Relaxed structures from a DFT study of these cases:
- an O vacancy near the interface of amorphous SiO2 on amorphous InGaZnO4
- an O vacancy with added 2 H near the interface of amorphous SiO2 on amorphous InGaZnO4

They can include metastable forms and reference structures, such as a clean host or a free molecule. Learned potentials proposed many of the starting structures, and made any amorphous part.

A periodic cell (Ga20H2In20O149Si35Zn20, charge +4), relaxed in r2SCAN:
246
Lattice="11 0 0 0 11 0 0 0 26.3236" pbc="T T T"
Si 9.306 10.096 0.137
O 7.613 9.989 0.225
O 4.684 10.276 0.189
O 6.725 1.908 0.415
O 9.788 0.552 0.501
Zn 8.859 2.146 0.508
Zn 0.474 5.795 0.512
O 1.56 7.476 0.511
O 4.648 3.758 0.591
Ga 6.256 0.176 0.718
O 2.129 2.504 0.729
O 2.013 10.388 0.821
In 5.415 5.807 0.909
O 9.576 6.021 0.991
O 6.647 7.479 1.163
O 10.005 9.053 1.199
Ga 0.91 8.773 1.828
Zn 3.031 3.885 1.925
In 8.638 7.567 1.869
O 9.143 3.259 2.082
In 1.866 1.016 2.168
O 1.118 4.772 2.159
O 6.032 10.863 2.503
Zn 4.581 9.44 2.576
O 4.314 5.449 2.681
Ga 10.749 3.658 2.811
O 2.707 8.49 2.804
O 10.988 7.542 3.086
Zn 7.88 2.516 3.25
O 6.041 2.907 3.205
O 0.701 10.281 3.184
O 3.472 10.981 3.323
O 0.553 2.112 3.417
O 3.194 2.594 3.439
O 8.154 8.572 3.642
Zn 3.683 7.037 3.691
Ga 5.559 4.572 3.782
Zn 0.861 5.974 3.78
Zn 7.434 10.336 3.773
O 7.019 5.695 3.898
In 5.018 1.263 3.962
O 8.549 0.923 4.122
Ga 2.251 9.836 4.107
O 5.122 8.306 4.21
O 10.396 4.605 4.45
In 10.624 0.647 4.598
In 9.965 8.25 4.748
Zn 6.84 7.481 4.782
O 2.413 6.196 4.938
Ga 2.478 2.225 5.101
In 8.444 4.995 5.289
O 6.233 10.976 5.264
O 1.674 0.596 5.474
O 4.779 4.626 5.465
O 7.325 3.265 5.664
O 2.608 9.081 5.706
O 10.077 10.004 5.764
O 4.18 1.886 5.883
O 8.628 6.991 5.864
Zn 5.075 9.405 5.868
O 0.211 7.177 6.132
In 7.917 1.25 6.204
Zn 10.855 3.712 6.206
Ga 3.138 4.983 6.23
O 10.095 1.919 6.25
O 1.858 3.574 6.306
Ga 1.958 7.546 6.451
Ga 5.69 3.562 6.715
O 6.215 8.039 6.883
O 9.464 4.822 7.297
In 2.032 10.535 7.276
O 3.159 6.445 7.398
Ga 9.954 6.722 7.431
Ga 4.561 0.973 7.511
O 6.157 1.859 7.518
O 4.264 10.157 7.521
Zn 9.927 9.969 7.662
O 6.494 4.964 7.762
O 7.907 10.713 7.815
O 4.005 3.949 7.931
Zn 5.294 6.62 7.926
Ga 7.468 8.846 7.954
Zn 10.458 1.745 8.219
O 1.645 8.68 8.218
O 9.202 8.238 8.281
O 2.868 1.284 8.366
O 8.606 2.258 8.429
O 0.305 0.023 8.49
Ga 2.429 3.089 8.468
Ga 7.97 4.024 8.495
O 0.322 6.247 8.758
O 0.615 3.269 8.867
Ga 7.111 1.165 9.103
In 2.233 7.024 9.37
O 4.397 7.542 9.462
O 5.261 0.554 9.632
Ga 10.741 4.752 9.586
In 4.812 9.516 9.647
Zn 5.007 4.147 9.72
O 6.864 8.881 9.713
O 6.657 3.104 9.78
O 8.898 4.813 9.938
Zn 0.919 9.717 9.963
O 3.174 3.128 10.339
In 3.497 1.145 10.632
O 3.182 5.738 10.711
O 6.104 5.707 10.687
O 7.832 0.597 10.755
O 2.845 10.187 10.76
In 8.392 9.532 10.94
O 1.328 8.093 11.138
O 10.375 10.262 11.094
Ga 7.865 5.78 11.179
Ga 4.684 6.685 11.274
O 0.321 4.966 11.364
In 7.673 2.57 11.497
Zn 2.18 4.314 11.508
O 8.909 7.223 11.69
O 9.676 2.402 11.952
O 4.765 8.449 12
Ga 10.46 0.79 12.08
O 5.813 2.499 12.415
In 0.14 6.917 12.365
O 1.151 1.476 12.543
H 1.743 0.715 12.607
Zn 9.977 4.106 12.595
O 7.829 4.488 12.565
In 2.734 8.896 12.61
O 3.613 1.046 12.798
O 7.571 9.449 12.901
O 4.516 5.705 13.119
Si 5.07 1.447 13.427
O 2.159 6.965 13.449
O 2.308 4.32 13.487
Ga 5.751 9.091 13.489
Zn 8.441 7.797 13.554
O 9.851 0.04 13.715
O 5.886 0.088 13.67
In 5.949 4.221 13.727
O 10.305 5.519 13.784
O 10.321 8.358 13.778
Zn 7.838 0.141 13.893
Si 3.083 5.724 13.949
O 1.316 9.992 14.08
In 2.534 2.411 14.213
O 6.581 7.569 14.32
Si 10.679 9.793 14.384
O 7.849 2.046 14.452
O 4.071 9.178 14.466
O 4.666 2.507 14.602
H 1.833 10.241 14.906
Si 9.802 5.518 15.312
O 6.448 5.091 15.457
O 3.376 5.689 15.535
O 8.603 6.601 15.476
Si 8.845 2.503 15.556
O 9.25 4.004 15.649
Si 6.935 6.598 15.597
O 1.75 1.932 15.962
Si 4.052 9.644 16.043
O 10.323 9.929 15.955
O 0.051 5.79 16.235
O 2.697 10.538 16.266
O 5.357 10.551 16.276
O 9.673 1.493 16.43
O 7.843 10.739 16.566
Si 9.43 10.903 16.889
O 4.304 3.734 17
O 6.51 7.306 16.965
Si 2.337 0.952 17.1
Si 3.525 5.137 17.069
O 4.125 8.448 17.098
Si 6.425 0.18 17.296
O 6.227 1.799 17.301
O 2.042 4.941 17.683
Si 0.549 5.557 17.754
O 3.697 1.394 17.861
Si 4.867 2.53 17.904
Si 5.187 7.497 17.893
O 4.397 6.102 18.023
O 1.194 0.708 18.188
O 0.532 7.039 18.382
O 9.819 10.702 18.413
O 10.534 4.553 18.508
O 6.359 10.622 18.791
Si 10.911 0.668 19.173
O 10.119 2.068 19.275
O 5.739 8.123 19.274
O 5.254 3.064 19.371
O 2.575 8.105 19.681
Si 10.335 3.578 19.797
Si 1.115 7.417 19.834
Si 5.828 9.616 19.953
O 3.113 4.09 20.422
O 4.305 9.948 20.381
O 0.356 0.088 20.586
O 0.145 8.463 20.584
O 0.67 3.515 20.679
Si 4.683 3.851 20.668
O 9.086 4.091 20.696
O 1.267 6.044 20.655
O 5.316 5.333 20.868
Si 3.321 8.801 20.953
Si 1.763 4.589 21.133
O 6.714 9.751 21.278
Si 0.631 9.752 21.455
O 4.074 7.617 21.768
O 2.193 9.547 21.832
O 4.933 2.977 21.996
Si 5.047 6.366 22.094
Si 8.804 3.956 22.29
O 6.495 6.954 22.447
O 7.507 3.043 22.539
O 1.929 4.668 22.723
O 10.828 9.865 22.821
Si 6.734 10.364 22.807
O 6.05 0.826 22.861
O 8.912 8.047 22.861
Si 6.08 2.422 22.992
O 10.161 3.401 22.97
O 8.559 5.404 23.037
O 8.311 10.605 23.125
Si 7.877 6.878 23.238
O 4.396 5.51 23.336
Si 9.416 9.482 23.453
Si 2.946 5.019 23.914
O 6.05 9.388 23.879
O 5.742 2.871 24.519
Si 10.573 3.421 24.54
O 2.387 6.307 24.74
O 0.73 2.326 24.807
O 2.983 3.659 24.811
O 7.6 6.923 24.849
O 9.652 9.414 25.04
O 2.83 9.067 25.081
O 2.972 0.889 25.169
O 10.907 4.907 25.15
O 9.119 3.163 25.264
Si 2.231 2.344 25.428
In 8.719 5.253 25.628
In 6.21 8.436 25.642
Si 2.766 7.553 25.704
Si 3.109 10.44 25.924
Si 5.94 3.217 26.083
O 4.321 7.282 26.191
O 6.879 4.549 26.307

A periodic cell (Ga20H2In20O149Si35Zn20, charge +2), relaxed in r2SCAN:
246
Lattice="11 0 0 0 11 0 0 0 26.3236" pbc="T T T"
O 6.877 4.565 0.024
Si 9.346 10.116 0.098
O 4.725 10.305 0.134
O 7.649 10.001 0.159
O 6.722 1.913 0.435
O 9.793 0.569 0.518
O 1.556 7.479 0.549
Zn 8.846 2.161 0.591
O 4.636 3.773 0.595
Zn 0.456 5.79 0.579
Ga 6.292 0.167 0.731
O 2.107 2.515 0.722
O 2.059 10.417 0.816
In 5.428 5.831 0.955
O 9.558 6.017 1.037
O 10.021 9.037 1.142
O 6.681 7.497 1.168
Zn 3.017 3.893 1.927
In 8.673 7.595 1.932
Ga 0.911 8.761 1.89
In 1.861 1.014 2.179
O 9.115 3.183 2.209
O 1.079 4.747 2.21
O 6.067 10.809 2.503
Zn 4.587 9.409 2.647
O 4.318 5.435 2.695
Ga 10.726 3.624 2.907
O 2.673 8.482 2.852
O 10.932 7.522 3.115
O 0.713 10.302 3.145
O 6.055 2.88 3.196
O 3.486 10.949 3.306
O 3.2 2.563 3.386
O 0.569 2.091 3.505
Zn 7.889 2.45 3.452
Zn 3.654 7.017 3.726
O 8.172 8.559 3.726
Ga 5.557 4.536 3.8
In 5.018 1.239 3.939
O 7.031 5.641 3.941
Zn 0.804 5.945 3.858
Zn 7.366 10.285 3.906
O 5.133 8.248 4.209
Ga 2.23 9.869 4.163
O 8.552 0.811 4.266
O 10.351 4.565 4.525
In 10.634 0.592 4.69
O 2.399 6.169 4.937
Zn 6.818 7.413 4.853
In 9.957 8.169 4.856
Ga 2.477 2.242 5.055
O 6.095 10.937 5.3
O 1.783 0.56 5.412
In 8.393 4.95 5.399
O 4.773 4.633 5.468
O 7.266 3.158 5.678
O 2.68 9.013 5.715
O 4.233 1.964 5.843
O 10.723 9.803 5.801
O 8.582 6.972 5.944
Zn 4.985 9.292 5.924
O 1.849 3.551 6.25
O 0.184 6.982 6.185
O 10.077 1.861 6.327
Zn 10.854 3.652 6.312
Ga 3.135 4.971 6.261
In 7.868 1.22 6.377
Ga 1.907 7.513 6.477
Ga 5.612 3.502 6.732
O 6.171 7.91 6.894
In 1.966 10.473 7.245
O 9.415 4.74 7.325
O 8.229 10.386 7.264
Ga 4.479 0.946 7.413
O 3.023 6.378 7.436
Ga 10.001 6.591 7.58
Zn 10.065 9.783 7.644
O 4.272 10.139 7.575
O 6.068 1.782 7.706
O 6.54 4.875 7.728
Ga 7.522 8.776 7.785
O 3.967 3.884 7.886
O 2.812 1.212 8.229
O 1.575 8.604 8.2
Zn 10.333 1.634 8.31
Zn 5.612 6.591 8.293
Ga 2.382 2.98 8.423
O 9.198 8.099 8.383
O 8.437 2.134 8.516
O 0.317 10.989 8.483
Ga 7.955 3.97 8.568
O 0.552 3.195 8.742
O 0.326 6.097 8.889
In 2.279 6.919 9.367
Ga 6.755 1.413 9.531
O 4.344 7.631 9.474
O 6.846 9.174 9.482
Ga 10.781 4.562 9.736
In 4.76 9.615 9.689
Zn 4.808 4.073 9.754
Zn 0.946 9.594 9.948
O 5.075 0.644 9.988
O 6.585 3.273 9.971
O 8.93 4.782 9.96
O 3.095 3.017 10.242
O 6.323 6.163 10.373
O 3.519 5.546 10.556
In 8.417 9.376 10.773
O 2.818 10.06 10.786
O 10.293 10.209 10.803
In 3.14 1.087 10.93
O 7.768 0.736 11.017
Ga 7.949 5.871 11.131
O 1.4 7.94 11.1
Ga 4.808 6.747 11.239
O 9.867 2.552 11.42
O 0.537 4.855 11.409
Zn 2.413 4.284 11.516
Ga 10.514 0.832 11.649
O 9.004 7.298 11.592
In 7.826 2.826 11.72
O 1.245 1.369 11.923
O 4.793 8.474 12.025
In 0.15 6.822 12.311
O 5.804 2.637 12.529
O 7.661 4.754 12.571
In 2.745 8.842 12.629
O 7.553 9.415 12.707
Zn 10.677 3.688 12.819
O 3.543 1.278 13.044
Zn 7.857 0.297 13.133
O 4.577 5.786 13.072
O 9.999 0.068 13.341
O 2.184 6.897 13.437
Si 5.067 1.539 13.49
O 2.514 4.21 13.458
Zn 8.488 7.861 13.506
Ga 5.783 9.188 13.486
O 5.893 0.153 13.562
O 10.388 8.375 13.593
O 10.271 5.463 13.651
In 5.997 4.355 13.801
O 8.271 2.089 13.858
In 1.662 2.191 13.883
Si 3.141 5.67 13.914
O 1.369 10.017 14.035
Si 10.696 9.842 14.145
O 6.671 7.753 14.404
O 4.099 9.233 14.482
O 5.064 2.511 14.837
Si 9.521 2.519 14.804
H 1.835 10.163 14.901
Si 9.786 5.435 15.193
H 4.27 2.553 15.406
O 8.662 6.605 15.403
O 9.177 3.958 15.48
O 6.37 5.274 15.526
O 3.456 5.653 15.5
Si 7.015 6.717 15.631
O 10.202 9.918 15.676
O 2.418 2.026 15.762
O 9.872 1.484 15.993
O 0.052 5.679 16.139
Si 4.107 9.701 16.055
O 5.364 10.682 16.264
O 2.718 10.516 16.371
O 7.869 10.883 16.542
Si 9.469 0.025 16.61
Si 2.506 1.041 17.027
Si 3.587 5.143 17.042
O 6.658 7.385 17.05
O 4.37 3.734 17.079
O 4.256 8.495 17.094
Si 6.479 0.246 17.291
O 6.278 1.845 17.444
O 2.089 4.96 17.634
Si 0.573 5.532 17.655
Si 5.277 7.518 17.898
O 1.208 1.073 17.961
O 3.773 1.402 17.979
Si 4.93 2.549 18.022
O 4.46 6.132 17.978
O 9.968 10.807 18.115
O 0.562 7.025 18.274
O 10.582 4.57 18.497
O 6.38 10.573 18.753
Si 10.969 0.772 18.951
O 10.097 2.096 19.249
O 5.74 8.103 19.335
O 5.282 3.11 19.483
O 2.573 8.087 19.639
Si 1.099 7.415 19.739
Si 10.335 3.599 19.773
Si 5.819 9.627 19.938
O 0.476 0.081 20.304
O 4.284 9.957 20.347
O 3.098 4.148 20.444
O 0.111 8.476 20.45
O 1.213 6.069 20.616
O 0.651 3.534 20.698
Si 4.661 3.912 20.733
O 9.088 4.109 20.687
O 5.302 5.389 20.916
Si 3.292 8.813 20.909
Si 1.729 4.634 21.129
Si 0.597 9.796 21.274
O 6.673 9.8 21.286
O 4.036 7.662 21.781
O 2.129 9.553 21.754
O 4.878 3.05 22.077
Si 5.025 6.431 22.127
Si 8.785 3.992 22.276
O 7.475 3.09 22.529
O 6.473 7.02 22.487
O 10.718 10.005 22.587
O 1.906 4.75 22.721
Si 6.679 10.4 22.817
O 6.003 0.87 22.866
O 8.905 8.105 22.864
Si 6.057 2.465 23.017
O 10.115 3.429 23.002
O 8.546 5.455 22.993
Si 7.878 6.925 23.239
O 8.249 10.655 23.155
O 4.376 5.572 23.369
Si 9.41 9.569 23.393
Si 2.924 5.056 23.926
O 6.003 9.415 23.884
O 5.759 2.903 24.551
Si 10.545 3.442 24.57
O 0.715 2.35 24.8
O 2.963 3.677 24.794
O 2.372 6.324 24.782
O 7.623 6.953 24.855
O 9.765 9.539 24.964
O 2.969 0.911 25.149
O 2.836 9.074 25.098
O 10.888 4.929 25.175
O 9.111 3.178 25.328
Si 2.217 2.358 25.424
In 8.708 5.281 25.665
Si 2.761 7.569 25.744
In 6.205 8.462 25.653
Si 3.135 10.465 25.918
Si 5.941 3.229 26.12
O 4.319 7.298 26.228

A periodic cell (Ga20H2In20O149Si35Zn20, charge +2), relaxed in r2SCAN:
246
Lattice="11 0 0 0 11 0 0 0 26.3236" pbc="T T T"
O 6.838 4.551 0.015
Si 9.26 10.126 0.133
O 7.566 10.001 0.211
O 6.645 1.911 0.406
O 4.579 10.318 0.36
O 9.702 0.582 0.539
O 4.581 3.793 0.569
Zn 0.438 5.801 0.589
O 1.513 7.494 0.556
Zn 8.763 2.186 0.66
O 2.033 2.578 0.719
Ga 6.235 0.183 0.777
O 1.867 10.445 0.794
In 5.404 5.822 0.939
O 9.549 6.003 1.101
O 6.738 7.429 1.17
O 9.949 9.053 1.175
Zn 2.95 3.951 1.919
Ga 0.806 8.839 1.871
In 8.69 7.574 2.059
In 1.711 1.087 2.154
O 9.027 3.181 2.286
O 1.014 4.811 2.267
Zn 4.454 9.516 2.452
O 6.066 10.912 2.57
O 4.283 5.473 2.68
O 2.466 8.547 2.842
Ga 10.616 3.726 2.958
O 0.601 10.403 3.149
O 3.381 0.018 3.169
O 6.024 2.988 3.177
O 10.756 7.595 3.19
O 3.131 2.622 3.35
O 0.493 2.19 3.537
Zn 7.842 2.562 3.645
Zn 3.495 7.066 3.58
In 4.915 1.336 3.792
Ga 5.534 4.622 3.81
O 8.08 8.604 3.845
Zn 0.681 6.031 3.912
O 7.04 5.719 4.015
O 4.974 8.314 3.954
Ga 2.158 9.968 4.137
Zn 7.227 10.354 4.078
O 8.468 0.835 4.399
O 10.2 4.696 4.562
Zn 6.591 7.497 4.65
In 10.604 0.64 4.69
O 2.343 6.245 4.912
Ga 2.456 2.315 5.041
In 9.881 8.28 4.982
O 5.7 10.95 5.333
O 1.84 0.606 5.37
O 4.797 4.783 5.489
O 4.305 2.161 5.742
O 7.29 3.181 5.653
In 8.227 5.13 5.655
O 2.678 9.066 5.663
Zn 4.774 9.186 5.805
O 10.841 9.866 5.832
O 1.834 3.648 6.175
Zn 10.841 3.759 6.241
Ga 3.106 5.025 6.191
O 0.19 7.039 6.223
O 10.182 1.921 6.335
O 8.586 7.181 6.312
In 8.026 1.311 6.502
Ga 1.921 7.581 6.471
O 6.066 7.87 6.63
Ga 5.574 3.495 6.698
O 8.254 10.241 6.936
Ga 4.681 0.763 6.981
In 2.022 10.525 7.256
O 9.477 4.806 7.382
O 3.14 6.449 7.376
Ga 7.59 8.593 7.52
O 6.638 4.914 7.583
O 4.277 10.053 7.564
O 6.131 1.679 7.663
Ga 10.097 6.667 7.694
Zn 10.069 9.906 7.65
O 4.039 3.961 7.907
Zn 5.299 6.568 7.912
O 3.026 1.238 7.971
O 1.642 8.611 8.193
Zn 10.478 1.726 8.328
O 0.383 0.033 8.498
O 8.548 2.157 8.466
Ga 2.564 2.904 8.48
O 9.347 8.218 8.541
Ga 7.983 3.975 8.568
O 0.725 3.189 8.81
O 0.405 6.075 8.936
O 6.921 9.08 9.225
In 2.339 6.928 9.375
O 4.435 7.548 9.434
Ga 6.68 1.366 9.509
In 4.855 9.547 9.601
O 6.628 3.248 9.843
Zn 4.889 4.128 9.811
Ga 10.858 4.526 9.77
O 8.989 4.667 10.008
Zn 1.019 9.598 9.967
O 5.139 0.517 10.108
O 3.239 2.92 10.285
O 6.352 5.952 10.516
In 8.589 9.057 10.492
O 3.509 5.519 10.559
O 2.853 10.054 10.815
O 10.352 10.177 10.808
O 7.832 0.775 10.889
In 3.337 1.037 11.121
O 1.438 7.911 11.098
Ga 8.003 5.741 11.22
Ga 4.855 6.679 11.238
O 9.919 2.457 11.519
Zn 2.45 4.201 11.504
O 0.58 4.769 11.458
O 9.13 7.143 11.55
In 7.857 2.782 11.613
Ga 10.646 0.773 11.689
O 1.369 1.368 12.049
O 4.81 8.404 11.978
O 5.801 2.552 12.307
In 0.238 6.75 12.345
O 7.575 9.248 12.363
In 2.789 8.81 12.629
O 7.768 4.598 12.651
Zn 7.971 0.113 12.791
Zn 10.702 3.62 12.908
O 4.613 5.714 13.068
O 3.732 1.248 13.248
O 9.993 0.023 13.338
O 6.085 0.068 13.427
O 2.228 6.854 13.409
Zn 8.55 7.873 13.397
Ga 5.859 9.155 13.367
Si 5.324 1.518 13.505
O 2.546 4.165 13.463
O 10.424 8.349 13.572
O 10.306 5.431 13.685
In 6.032 4.279 13.833
Si 3.182 5.631 13.907
In 1.891 2.149 13.958
O 1.386 9.99 14.033
O 8.278 1.955 14.07
Si 10.717 9.809 14.157
O 6.822 7.854 14.372
O 4.181 9.239 14.415
H 7.414 2.095 14.58
O 5.761 2.4 14.786
Si 9.672 2.509 14.889
H 1.866 10.179 14.89
Si 9.812 5.413 15.227
O 8.715 6.597 15.445
O 9.194 3.933 15.534
O 6.358 5.393 15.464
O 3.439 5.685 15.49
Si 7.077 6.787 15.608
O 10.222 9.89 15.682
O 2.062 2.072 15.932
Si 4.176 9.734 15.985
O 9.982 1.456 16.076
O 0.102 5.64 16.148
O 2.789 10.576 16.246
O 5.442 10.694 16.223
O 7.924 10.901 16.591
Si 9.524 10.996 16.651
O 4.415 3.759 16.981
Si 3.626 5.157 17.017
O 6.688 7.477 17.01
Si 2.496 1.02 17.052
O 4.27 8.538 17.051
Si 6.514 0.26 17.298
O 6.338 1.857 17.47
O 2.144 4.992 17.665
Si 0.612 5.516 17.669
O 3.82 1.419 17.891
Si 4.958 2.579 17.93
O 4.511 6.158 17.93
Si 5.298 7.559 17.851
O 1.345 0.833 18.148
O 10.02 10.726 18.15
O 0.529 7.012 18.286
O 10.634 4.536 18.504
O 6.37 10.584 18.76
Si 0.001 0.686 19.016
O 10.171 2.056 19.198
O 5.733 8.115 19.311
O 5.24 3.159 19.409
O 2.534 8.075 19.637
Si 10.371 3.548 19.76
Si 1.06 7.406 19.751
Si 5.794 9.631 19.93
O 4.252 9.949 20.324
O 0.361 0.07 20.448
O 3.093 4.198 20.472
O 0.084 8.46 20.489
O 1.165 6.059 20.627
O 0.661 3.505 20.726
Si 4.659 3.921 20.693
O 9.096 4.018 20.658
O 5.33 5.384 20.916
Si 3.27 8.801 20.893
Si 1.708 4.639 21.146
Si 0.574 9.755 21.349
O 6.612 9.78 21.309
O 4.021 7.648 21.76
O 2.125 9.531 21.77
O 4.88 3.026 22.018
Si 5.01 6.422 22.116
Si 8.772 3.958 22.244
O 7.465 3.061 22.523
O 6.434 7.038 22.525
O 1.861 4.777 22.741
O 10.752 9.913 22.709
Si 6.66 10.393 22.831
O 5.983 0.86 22.885
O 8.522 5.443 22.89
O 8.875 8.087 22.869
Si 6.035 2.459 22.993
O 10.08 3.419 23.026
O 8.244 10.638 23.121
Si 7.866 6.886 23.213
O 4.35 5.559 23.352
Si 9.377 9.538 23.421
Si 2.903 5.061 23.926
O 6.001 9.45 23.96
O 5.711 2.924 24.517
Si 10.506 3.438 24.59
O 0.68 2.345 24.8
O 2.935 3.672 24.779
O 2.385 6.323 24.817
O 7.633 6.892 24.838
O 9.645 9.509 25.011
O 2.813 9.091 25.14
O 2.944 0.924 25.207
O 10.857 4.93 25.195
Si 2.178 2.377 25.427
O 9.089 3.176 25.38
In 8.691 5.273 25.735
In 6.278 8.402 25.661
Si 2.742 7.58 25.775
Si 3.036 10.477 25.981
Si 5.882 3.233 26.089
O 4.307 7.337 26.278

A periodic cell (Ga20H2In20O149Si35Zn20, charge +2), relaxed in r2SCAN:
246
Lattice="11 0 0 0 11 0 0 0 26.3236" pbc="T T T"
O 6.875 4.567 0.059
Si 9.291 10.143 0.126
O 7.596 10.022 0.203
O 4.6 10.325 0.346
O 6.675 1.928 0.43
O 9.742 0.598 0.532
O 1.533 7.506 0.542
Zn 8.796 2.196 0.65
O 4.603 3.814 0.571
Zn 0.455 5.819 0.581
O 2.041 2.593 0.706
Ga 6.256 0.195 0.765
O 1.887 10.453 0.782
In 5.423 5.846 0.944
O 9.565 6.028 1.087
O 6.744 7.462 1.177
O 9.971 9.07 1.174
Zn 2.962 3.979 1.893
Ga 0.823 8.852 1.86
In 8.703 7.595 2.048
In 1.721 1.1 2.133
O 9.068 3.192 2.273
O 1.035 4.838 2.263
Zn 4.46 9.539 2.44
O 6.066 10.94 2.557
O 4.285 5.503 2.673
O 2.475 8.571 2.837
Ga 10.645 3.752 2.956
O 0.608 10.433 3.141
O 3.386 0.039 3.16
O 6.028 3.029 3.159
O 10.769 7.616 3.181
O 3.142 2.641 3.307
O 0.535 2.224 3.555
Zn 7.844 2.601 3.604
Zn 3.505 7.092 3.582
In 4.911 1.377 3.762
Ga 5.537 4.659 3.805
O 8.091 8.649 3.819
Zn 0.698 6.061 3.917
O 4.99 8.34 3.94
O 7.046 5.755 3.984
Ga 2.163 9.995 4.132
Zn 7.234 10.39 4.05
O 8.476 0.875 4.365
O 10.214 4.72 4.551
In 10.613 0.669 4.683
Zn 6.619 7.532 4.65
O 2.354 6.28 4.917
Ga 2.418 2.356 4.983
In 9.89 8.316 4.964
O 5.7 0 5.309
O 1.849 0.634 5.367
O 4.801 4.835 5.483
O 7.28 3.236 5.63
In 8.256 5.161 5.606
O 4.28 2.213 5.703
O 2.673 9.096 5.659
Zn 4.772 9.214 5.765
O 10.824 9.905 5.835
O 1.825 3.686 6.128
Ga 3.104 5.05 6.198
O 0.192 7.072 6.204
O 8.567 7.216 6.25
O 10.179 1.953 6.324
Zn 10.847 3.79 6.255
In 8.027 1.366 6.448
Ga 1.924 7.611 6.484
O 6.051 7.907 6.62
Ga 5.568 3.548 6.685
Ga 4.655 0.809 6.906
O 8.229 10.302 6.941
In 1.995 10.562 7.258
O 9.464 4.854 7.356
O 3.141 6.477 7.384
Ga 7.569 8.639 7.5
O 4.284 10.1 7.511
O 6.086 1.745 7.617
O 6.606 4.953 7.614
Ga 10.104 6.685 7.669
Zn 10.042 9.961 7.655
O 4.021 3.991 7.89
Zn 5.285 6.596 7.904
O 3.047 1.25 7.993
O 1.652 8.638 8.189
Zn 10.456 1.771 8.335
O 8.509 2.248 8.396
O 0.36 0.079 8.493
Ga 2.575 2.922 8.496
O 9.327 8.225 8.486
Ga 7.977 4.068 8.59
O 0.731 3.229 8.772
O 0.415 6.105 8.908
O 6.905 9.096 9.215
Ga 6.751 1.509 9.367
In 2.339 6.943 9.405
O 4.447 7.543 9.453
In 4.785 9.558 9.495
Zn 4.907 4.192 9.805
Ga 10.883 4.561 9.769
O 6.64 3.305 9.912
O 9.017 4.732 9.993
Zn 1.03 9.593 9.987
O 5.301 0.475 10.254
O 3.287 2.911 10.283
In 8.627 8.929 10.455
O 3.514 5.513 10.569
O 6.349 5.974 10.606
O 2.909 10.036 10.649
O 7.905 0.832 10.668
O 10.325 10.12 10.766
In 3.263 1.005 11.069
O 1.454 7.909 11.128
Ga 8.013 5.718 11.264
Ga 4.826 6.693 11.285
O 0.629 4.785 11.434
O 9.978 2.439 11.481
Zn 2.495 4.167 11.55
O 9.143 7.13 11.57
Zn 6.65 10.816 11.632
Ga 10.595 0.696 11.714
In 7.944 2.674 11.742
O 1.343 1.335 11.969
O 4.677 8.352 12.12
O 7.329 9.115 12.2
In 0.25 6.746 12.391
O 5.913 2.494 12.506
O 7.812 4.548 12.663
In 2.7 8.807 12.767
Zn 10.828 3.59 12.876
O 4.588 5.625 13.096
O 3.71 1.228 13.177
O 10.022 0.011 13.358
Zn 8.555 8.08 13.358
O 2.514 4.066 13.496
O 2.212 6.763 13.459
Ga 5.77 9.004 13.534
O 5.998 10.977 13.471
Si 5.265 1.422 13.568
O 10.42 8.338 13.59
O 10.34 5.373 13.678
H 8.756 0.98 13.77
In 6.075 4.289 13.802
O 1.427 10.041 13.831
Si 3.151 5.526 13.948
In 1.794 1.908 13.991
O 8.469 1.913 13.978
Si 10.852 9.819 14.116
O 6.922 7.811 14.419
O 4.17 9.146 14.569
O 5.469 2.382 14.89
Si 9.772 2.482 14.894
Si 9.878 5.366 15.227
O 9.242 3.888 15.508
O 6.428 5.327 15.466
O 3.482 5.584 15.526
O 8.795 6.527 15.539
Si 7.173 6.713 15.648
O 10.316 9.88 15.657
H 5.816 2.149 15.782
O 2.28 2 15.924
O 10.033 1.434 16.091
O 0.188 5.553 16.134
Si 4.151 9.683 16.119
O 5.467 10.635 16.253
O 2.828 10.502 16.524
O 7.979 10.876 16.603
Si 9.597 10.949 16.629
O 6.749 7.388 17.045
Si 2.534 0.991 17.139
O 4.46 3.716 17.096
Si 3.663 5.114 17.07
O 4.346 8.487 17.167
Si 6.563 0.192 17.302
O 6.286 1.818 17.365
O 2.186 4.967 17.724
Si 0.646 5.469 17.672
Si 5.378 7.493 17.91
O 4.571 6.102 17.98
O 3.817 1.402 18.065
Si 4.959 2.531 18.051
O 10.064 10.701 18.145
O 1.307 0.989 18.172
O 0.533 6.968 18.28
O 10.659 4.48 18.492
O 6.423 10.59 18.789
Si 10.99 0.694 19.03
O 10.103 2.025 19.275
O 5.85 8.079 19.352
O 5.37 3.083 19.503
O 2.557 8.052 19.616
Si 1.088 7.371 19.734
Si 10.381 3.528 19.772
Si 5.85 9.605 19.945
O 4.297 9.906 20.299
O 0.383 0.038 20.438
O 3.143 4.122 20.448
O 0.118 8.416 20.496
O 1.227 6.017 20.597
O 0.69 3.473 20.715
Si 4.705 3.884 20.735
O 9.129 4.066 20.67
O 5.356 5.356 20.935
Si 3.297 8.775 20.868
Si 1.759 4.594 21.118
Si 0.605 9.726 21.336
O 6.65 9.796 21.327
O 4.041 7.623 21.743
O 2.161 9.516 21.746
O 4.889 3.021 22.083
Si 5.04 6.415 22.119
Si 8.797 3.976 22.25
O 7.489 3.073 22.516
O 6.463 7.043 22.51
O 1.924 4.755 22.712
O 10.794 9.889 22.704
Si 6.703 10.403 22.847
O 6.029 0.869 22.926
O 8.54 5.446 22.93
O 8.9 8.088 22.88
Si 6.075 2.467 23.026
O 10.108 3.429 23.021
O 8.288 10.644 23.131
Si 7.883 6.897 23.223
O 4.392 5.569 23.372
Si 9.418 9.537 23.422
Si 2.935 5.065 23.916
O 6.034 9.452 23.96
O 5.769 2.949 24.545
Si 10.53 3.446 24.584
O 0.703 2.35 24.786
O 2.961 3.683 24.781
O 2.399 6.333 24.792
O 7.637 6.904 24.846
O 9.686 9.516 25.012
O 2.833 9.1 25.125
O 2.967 0.934 25.201
O 10.881 4.935 25.193
Si 2.198 2.387 25.416
O 9.108 3.186 25.369
In 8.713 5.283 25.723
In 6.289 8.418 25.666
Si 2.758 7.586 25.755
Si 3.055 10.484 25.968
Si 5.917 3.254 26.117
O 4.322 7.343 26.263
